Crystal record: Ca2BiSbO7 (Imma)

Ca2BiSbO7 was derived from Ca2Bi2O7 (Imma; itself a constructed crystal) by replacing 50% of the Bi by Sb in an ordered pattern.

HSE06: hybrid DFT (VASP), gave the structure
r2SCAN: meta-GGA DFT (VASP), relaxed for itself
SevenNet-0: machine-learned potential, relaxed for itself
TPSSh: hybrid DFT (VASP), at the HSE06 geometry

Computing times, on virtual CPUs of a shared Intel Xeon server
Method | k-points | One run
HSE06 (VASP) | 2×2×2 | 15 min on 16 CPUs
r2SCAN (VASP) | 4×4×4 | 3.6 min on 6 CPUs
TPSSh (VASP) | 2×2×2 | 6 min on 16 CPUs
SevenNet-0 | n/a | under 1 s on 1 CPU
One run is the wall time to compute the 22-atom cell from scratch, at fixed geometry with those k-points, plus any analysis of its bands, orbitals and charges, which differs between methods. Semilocal runs correct the energies, forces and stresses of HSE06 (VASP) for a coarse k-mesh, and a single run's time leaves them out.

Spin-orbit coupling is left out of the properties listed below, though the crystal holds Bi and Sb. TPSSh is a global hybrid on the meta-GGA TPSS. The HSE06 k-mesh is coarse, which can put its gap about 0.05 eV off.

The crystal is orthorhombic, Imma (No. 74), with a = 7.471 Å, b = 10.419 Å, c = 7.593 Å. Its sites are O 4e (0, 1/4, 0.134), 8h (0, 0.0898, 0.729), 16j (0.295, 0.1163, 0.056); Ca 4a (0, 0, 0), 4d (1/4, 1/4, 3/4); Sb 4b (0, 0, 1/2); Bi 4c (1/4, 1/4, 1/4). Ca has 8 O at 2.26 to 2.80 Å; Bi has 6 O at 2.05 to 2.06 Å; Sb has 6 O at 1.97 to 2.00 Å.

Property | Method and value
Band gap (eV) | HSE06 gives 2.39, r2SCAN gives 1.28, TPSSh gives 1.94
Formation energy (eV/atom) | HSE06 gives −1.948, r2SCAN gives −2.134, SevenNet-0 gives −1.935
Volume per atom (Å³) | HSE06 gives 13.43, r2SCAN gives 13.51, SevenNet-0 gives 13.97
Bulk modulus (GPa) | SevenNet-0 gives 117
Harmonic-mean electron mass (m_e) | r2SCAN gives 0.328

In HSE06 the gap is indirect; the valence edge is mainly O p; the conduction edge is mainly O p and Bi s.

At 0 K, SevenNet-0 finds no imaginary vibration at the zone centre. Its HSE06 energy of mixing from Ca2Bi2O7 and Ca2Sb2O7 in the Imma structure is +20 meV/atom.